Relaxed structures: Fm-3m SrS(100) on I-42d ZnSnSb2(100)

9 cells of SrS(100) on 2 of ZnSnSb2(100), with [01-1] along [010]; the film is strained by −1.3% and −1.6% in the plane and +0.7% along its normal. The learned potential PET-MAD placed the film on the substrate, for up to three pairs of terminations. DFT then relaxed up to 6 Å on each side of the interface, with the rest of the substrate held and the rest of the film rigid, and the same atoms of each slab alone.

The interface (54 S, 56 Sb, 28 Sn, 54 Sr and 28 Zn atoms), relaxed in r2SCAN+rVV10:
220
Lattice="12.5743 0 0 0 12.6159 0 0 0 53.76" pbc="T T F"
Sb 1.197 2.341 6.618
Sb 7.485 2.341 6.618
Sb 5.503 4.49 6.659
Sb 11.79 4.49 6.659
Sn 3.279 3.416 8.293
Sn 9.566 3.416 8.293
Zn 0.417 0.639 8.45
Zn 6.704 0.639 8.45
Sn 0.525 6.521 8.363
Sn 6.812 6.521 8.363
Zn 2.335 8.564 8.743
Zn 8.622 8.564 8.743
Sb 1.504 11.023 9.533
Sb 7.791 11.023 9.533
Sb 4.619 7.722 9.786
Sb 10.906 7.722 9.786
Sb 4.748 1.572 9.868
Sb 11.035 1.572 9.868
Sb 1.657 4.729 10.204
Sb 7.944 4.729 10.204
Zn 6.251 3.111 11.405
Zn 12.538 3.111 11.405
Sn 6.218 9.465 11.361
Sn 12.505 9.465 11.361
Sn 3.087 12.535 11.403
Sn 9.374 12.535 11.403
Zn 3.195 6.328 11.491
Zn 9.482 6.328 11.491
Sb 4.715 4.731 12.822
Sb 11.002 4.731 12.822
Sb 1.404 1.577 12.99
Sb 7.691 1.577 12.99
Sb 1.74 7.885 12.99
Sb 8.027 7.885 12.99
Sb 4.715 11.039 13.158
Sb 11.002 11.039 13.158
Zn 0 0 14.562
Zn 6.287 0 14.562
Sn 3.144 3.154 14.562
Sn 9.431 3.154 14.562
Sn 0 6.308 14.562
Sn 6.287 6.308 14.562
Zn 3.144 9.462 14.562
Zn 9.431 9.462 14.562
Sb 1.572 11.039 15.965
Sb 7.859 11.039 15.965
Sb 4.884 1.577 16.133
Sb 11.171 1.577 16.133
Sb 4.547 7.885 16.133
Sb 10.834 7.885 16.133
Sb 1.572 4.731 16.302
Sb 7.859 4.731 16.302
Sn 3.144 0 17.705
Sn 9.431 0 17.705
Zn 0 3.154 17.705
Zn 6.287 3.154 17.705
Zn 3.144 6.308 17.705
Zn 9.431 6.308 17.705
Sn 0 9.462 17.705
Sn 6.287 9.462 17.705
Sb 4.715 4.731 19.109
Sb 11.002 4.731 19.109
Sb 1.404 1.577 19.277
Sb 7.691 1.577 19.277
Sb 1.74 7.885 19.277
Sb 8.027 7.885 19.277
Sb 4.715 11.039 19.445
Sb 11.002 11.039 19.445
Zn 0 0 20.849
Zn 6.287 0 20.849
Sn 3.144 3.154 20.849
Sn 9.431 3.154 20.849
Sn 0 6.308 20.849
Sn 6.287 6.308 20.849
Zn 3.144 9.462 20.849
Zn 9.431 9.462 20.849
Sb 1.572 11.039 22.253
Sb 7.859 11.039 22.253
Sb 4.884 1.577 22.421
Sb 11.171 1.577 22.421
Sb 4.547 7.885 22.421
Sb 10.834 7.885 22.421
Sb 1.572 4.731 22.589
Sb 7.859 4.731 22.589
Zn 3.066 6.347 23.928
Zn 9.368 6.339 23.924
Zn 0.022 3.121 24.019
Zn 6.311 3.124 24.009
Sn 0.073 9.466 24.044
Sn 6.363 9.462 24.033
Sn 3.205 12.522 24.004
Sn 9.502 12.521 24.005
Sb 4.631 4.755 25.214
Sb 10.927 4.767 25.241
Sb 1.542 1.562 25.541
Sb 7.834 1.57 25.524
Sb 7.949 7.729 25.632
Sb 1.658 7.735 25.654
Sb 4.768 10.982 25.873
Sb 11.059 10.996 25.895
Zn 3.932 8.553 26.702
Zn 10.197 8.57 26.711
Zn 5.87 0.578 26.86
Zn 12.159 0.6 26.917
Sn 2.987 3.426 27.108
Sn 9.282 3.415 27.11
Sn 5.761 6.552 27.061
Sn 12.051 6.559 27.103
Sb 5.108 2.267 28.683
Sb 11.374 2.302 28.74
Sb 7.018 4.472 28.734
Sb 0.757 4.483 28.792
Sr 2.062 1.513 32.049
Sr 6.223 1.513 32.018
Sr 10.432 1.496 32.042
S 8.352 3.594 32.036
Sr 2.047 5.726 32.036
Sr 6.248 5.72 32.037
S 4.147 7.825 31.964
S 8.343 7.823 31.972
S 12.517 7.82 31.966
Sr 2.048 9.919 32.042
Sr 6.24 9.924 32.034
Sr 10.432 9.929 32.04
S 4.136 12.015 31.992
S 8.329 12.021 31.976
S 12.541 12.022 31.984
S 4.127 3.647 32.054
S 12.529 3.619 32.091
Sr 10.425 5.718 32.053
S 2.051 1.509 35.023
S 6.236 1.51 35.02
S 10.434 1.506 35.035
Sr 4.145 3.62 35.023
Sr 8.335 3.608 35.021
Sr 12.529 3.615 35.043
S 2.046 5.727 35.029
S 6.246 5.722 35.023
S 10.429 5.721 35.021
Sr 4.146 7.818 35.001
Sr 8.336 7.822 35.005
Sr 12.527 7.82 35.004
S 2.049 9.919 35.015
S 6.241 9.921 35.012
S 10.432 9.924 35.012
Sr 4.146 12.025 35.007
Sr 8.333 12.029 35.001
Sr 12.53 12.026 35.007
Sr 2.049 1.512 38.039
Sr 6.24 1.512 38.039
Sr 10.432 1.512 38.039
S 4.145 3.615 38.039
S 8.336 3.615 38.039
S 12.528 3.615 38.039
Sr 2.049 5.718 38.039
Sr 6.24 5.718 38.039
Sr 10.432 5.718 38.039
S 4.145 7.82 38.039
S 8.336 7.82 38.039
S 12.528 7.82 38.039
Sr 2.049 9.923 38.039
Sr 6.24 9.923 38.039
Sr 10.432 9.923 38.039
S 4.145 12.026 38.039
S 8.336 12.026 38.039
S 12.528 12.026 38.039
S 2.049 1.512 41.073
S 6.24 1.512 41.073
S 10.432 1.512 41.073
Sr 4.145 3.615 41.073
Sr 8.336 3.615 41.073
Sr 12.528 3.615 41.073
S 2.049 5.718 41.073
S 6.24 5.718 41.073
S 10.432 5.718 41.073
Sr 4.145 7.82 41.073
Sr 8.336 7.82 41.073
Sr 12.528 7.82 41.073
S 2.049 9.923 41.073
S 6.24 9.923 41.073
S 10.432 9.923 41.073
Sr 4.145 12.026 41.073
Sr 8.336 12.026 41.073
Sr 12.528 12.026 41.073
Sr 2.053 1.516 44.108
Sr 6.244 1.516 44.108
Sr 10.436 1.516 44.108
S 4.149 3.62 44.091
S 8.34 3.62 44.091
S 12.531 3.62 44.091
Sr 2.053 5.721 44.108
Sr 6.244 5.721 44.108
Sr 10.436 5.721 44.108
S 4.149 7.825 44.091
S 8.34 7.825 44.091
S 12.531 7.825 44.091
Sr 2.053 9.927 44.108
Sr 6.244 9.927 44.108
Sr 10.436 9.927 44.108
S 4.149 12.031 44.091
S 8.34 12.031 44.091
S 12.531 12.031 44.091
S 2.054 1.517 47.108
S 6.245 1.517 47.108
S 10.437 1.517 47.108
Sr 4.15 3.618 47.065
Sr 8.341 3.618 47.065
Sr 12.532 3.618 47.065
S 2.054 5.722 47.108
S 6.245 5.722 47.108
S 10.437 5.722 47.108
Sr 4.15 7.824 47.065
Sr 8.341 7.824 47.065
Sr 12.532 7.824 47.065
S 2.054 9.927 47.108
S 6.245 9.927 47.108
S 10.437 9.927 47.108
Sr 4.15 12.029 47.065
Sr 8.341 12.029 47.065
Sr 12.532 12.029 47.065

The strained slab of Fm-3m SrS(100) alone (54 S and 54 Sr atoms), relaxed in r2SCAN+rVV10:
108
Lattice="12.5743 0 0 0 12.6159 0 0 0 28.8" pbc="T T F"
S 4.15 3.613 6.849
S 8.341 3.613 6.849
S 12.533 3.613 6.849
S 4.15 7.819 6.849
S 8.341 7.819 6.849
S 12.533 7.819 6.849
S 4.15 12.024 6.849
S 8.341 12.024 6.849
S 12.533 12.024 6.849
Sr 2.055 1.51 6.892
Sr 6.246 1.51 6.892
Sr 10.437 1.51 6.892
Sr 2.055 5.715 6.892
Sr 6.246 5.715 6.892
Sr 10.437 5.715 6.892
Sr 2.055 9.921 6.892
Sr 6.246 9.921 6.892
Sr 10.437 9.921 6.892
Sr 4.147 3.612 9.848
Sr 8.338 3.612 9.848
Sr 12.53 3.612 9.848
Sr 4.147 7.818 9.848
Sr 8.338 7.818 9.848
Sr 12.53 7.818 9.848
Sr 4.147 12.023 9.848
Sr 8.338 12.023 9.848
Sr 12.53 12.023 9.848
S 2.05 1.511 9.865
S 6.242 1.511 9.865
S 10.433 1.511 9.865
S 2.05 5.716 9.865
S 6.242 5.716 9.865
S 10.433 5.716 9.865
S 2.05 9.921 9.865
S 6.242 9.921 9.865
S 10.433 9.921 9.865
Sr 2.05 1.508 12.882
Sr 6.242 1.508 12.882
Sr 10.433 1.508 12.882
S 4.146 3.611 12.882
S 8.337 3.611 12.882
S 12.529 3.611 12.882
Sr 2.05 5.713 12.882
Sr 6.242 5.713 12.882
Sr 10.433 5.713 12.882
S 4.146 7.816 12.882
S 8.337 7.816 12.882
S 12.529 7.816 12.882
Sr 2.05 9.918 12.882
Sr 6.242 9.918 12.882
Sr 10.433 9.918 12.882
S 4.146 12.021 12.882
S 8.337 12.021 12.882
S 12.529 12.021 12.882
S 2.05 1.508 15.916
S 6.242 1.508 15.916
S 10.433 1.508 15.916
Sr 4.146 3.611 15.916
Sr 8.337 3.611 15.916
Sr 12.529 3.611 15.916
S 2.05 5.713 15.916
S 6.242 5.713 15.916
S 10.433 5.713 15.916
Sr 4.146 7.816 15.916
Sr 8.337 7.816 15.916
Sr 12.529 7.816 15.916
S 2.05 9.918 15.916
S 6.242 9.918 15.916
S 10.433 9.918 15.916
Sr 4.146 12.021 15.916
Sr 8.337 12.021 15.916
Sr 12.529 12.021 15.916
S 4.15 3.616 18.934
S 8.341 3.616 18.934
S 12.533 3.616 18.934
S 4.15 7.821 18.934
S 8.341 7.821 18.934
S 12.533 7.821 18.934
S 4.15 12.026 18.934
S 8.341 12.026 18.934
S 12.533 12.026 18.934
Sr 2.054 1.511 18.951
Sr 6.245 1.511 18.951
Sr 10.437 1.511 18.951
Sr 2.054 5.717 18.951
Sr 6.245 5.717 18.951
Sr 10.437 5.717 18.951
Sr 2.054 9.922 18.951
Sr 6.245 9.922 18.951
Sr 10.437 9.922 18.951
Sr 4.151 3.614 21.908
Sr 8.342 3.614 21.908
Sr 12.534 3.614 21.908
Sr 4.151 7.819 21.908
Sr 8.342 7.819 21.908
Sr 12.534 7.819 21.908
Sr 4.151 12.024 21.908
Sr 8.342 12.024 21.908
Sr 12.534 12.024 21.908
S 2.055 1.512 21.951
S 6.246 1.512 21.951
S 10.438 1.512 21.951
S 2.055 5.717 21.951
S 6.246 5.717 21.951
S 10.438 5.717 21.951
S 2.055 9.923 21.951
S 6.246 9.923 21.951
S 10.438 9.923 21.951
